Relaxed surfaces of ZrLa4N4 (C2/m)

Miller indices refer to the conventional cell with roughly a = 12.1 Å, b = 3.7 Å, c = 9.0 Å, beta = 119.5°. A slab's termination, or an adsorbate's site, needn't be the most stable one. Unless it was free, the lattice is the bulk crystal's, which may come from another functional.

A (001) slab (8 La, 8 N and 2 Zr atoms, net moment 1.9 μB), relaxed in r2SCAN:
18
Lattice="3.5505 0 0 -1.7752 6.0954 0 0 0 29.3617" pbc="T T F"
La 0.001 5.707 7.886
N 0 0.903 8.746
La 1.775 2.702 9.343
N 0 4.699 10.036
Zr 0.001 0.004 10.812
N 1.775 1.453 11.426
La 0 3.401 12.216
N 1.775 5.15 12.863
La 1.776 0.496 13.763
La 1.775 4.182 15.599
N 0 5.623 16.499
La 0 1.277 17.145
N 1.775 3.225 17.936
Zr -0.001 4.674 18.55
N 1.775 6.074 19.326
La 1.775 1.976 20.018
N 0 3.775 20.615
La 1.775 5.067 21.476

A (001) slab with La2 beyond the crystal's formula (18 La, 16 N and 4 Zr atoms, net moment 3.9 μB), relaxed in r2SCAN:
38
Lattice="3.5505 0 0 0 12.1907 0 0 0 33.1392" pbc="T T F"
La 0 2.028 8.263
La 1.775 11.682 9.682
La 0 5.657 9.768
N 0 0.937 10.563
N 1.775 7.004 10.648
La 1.775 2.719 11.204
La 0 8.79 11.221
N 0 4.735 11.978
N 1.775 10.758 11.971
Zr 0 12.188 12.639
Zr 1.775 6.124 12.7
N 1.775 1.412 13.323
N 0 7.573 13.318
La 0 3.416 14.077
La 1.775 9.501 14.114
N 1.775 5.143 14.741
N 0 11.26 14.754
La 1.775 0.507 15.607
La 0 6.594 15.652
La 1.775 4.171 17.532
La 0 10.274 17.487
N 0 5.609 18.385
N 1.775 11.726 18.399
La 1.775 7.367 19.025
La 0 1.262 19.063
N 1.775 3.266 19.816
N 0 9.296 19.821
Zr 1.775 10.745 20.439
Zr 0 4.681 20.5
N 1.775 6.11 21.169
N 0 12.134 21.161
La 1.775 1.959 21.935
La 0 8.078 21.918
N 1.775 9.865 22.492
N 0 3.741 22.576
La 0 11.212 23.371
La 1.775 5.186 23.457
La 0 2.65 24.876

A (001) slab with La4N2Zr beyond the crystal's formula (16 La, 14 N and 4 Zr atoms, net moment 3.7 μB), relaxed in r2SCAN:
34
Lattice="6.3486 0 0 1.9856 6.8177 0 0 0 29.3617" pbc="T T F"
La 6.568 1.833 7.879
La 7.443 5.165 7.878
N 1.909 3.15 8.752
La 4.166 4.293 9.243
La 3.229 0.94 9.319
N 5.518 2.09 10.031
N 6.524 5.49 10.036
Zr 1.033 3.411 10.818
Zr 8.319 6.813 10.918
N 1.882 1.284 11.418
N 2.88 4.72 11.426
La 4.251 2.471 12.18
La 5.223 5.861 12.173
N 5.475 0.256 12.852
N 6.434 3.67 12.861
La 1.003 1.586 13.766
La 1.954 4.949 13.783
La 4.522 0.561 15.579
La 5.473 3.924 15.595
N 6.391 1.839 16.501
N 7.351 5.254 16.51
La 2.226 3.039 17.182
La 3.24 6.466 17.189
N 3.597 0.79 17.936
N 4.595 4.226 17.944
Zr 6.492 5.514 18.444
Zr 5.444 2.098 18.543
N 6.301 0.019 19.326
N 7.307 3.419 19.331
La 3.248 4.57 20.043
La 2.311 1.217 20.118
N 4.568 2.36 20.61
La 5.383 0.345 21.484
La 6.257 3.676 21.482
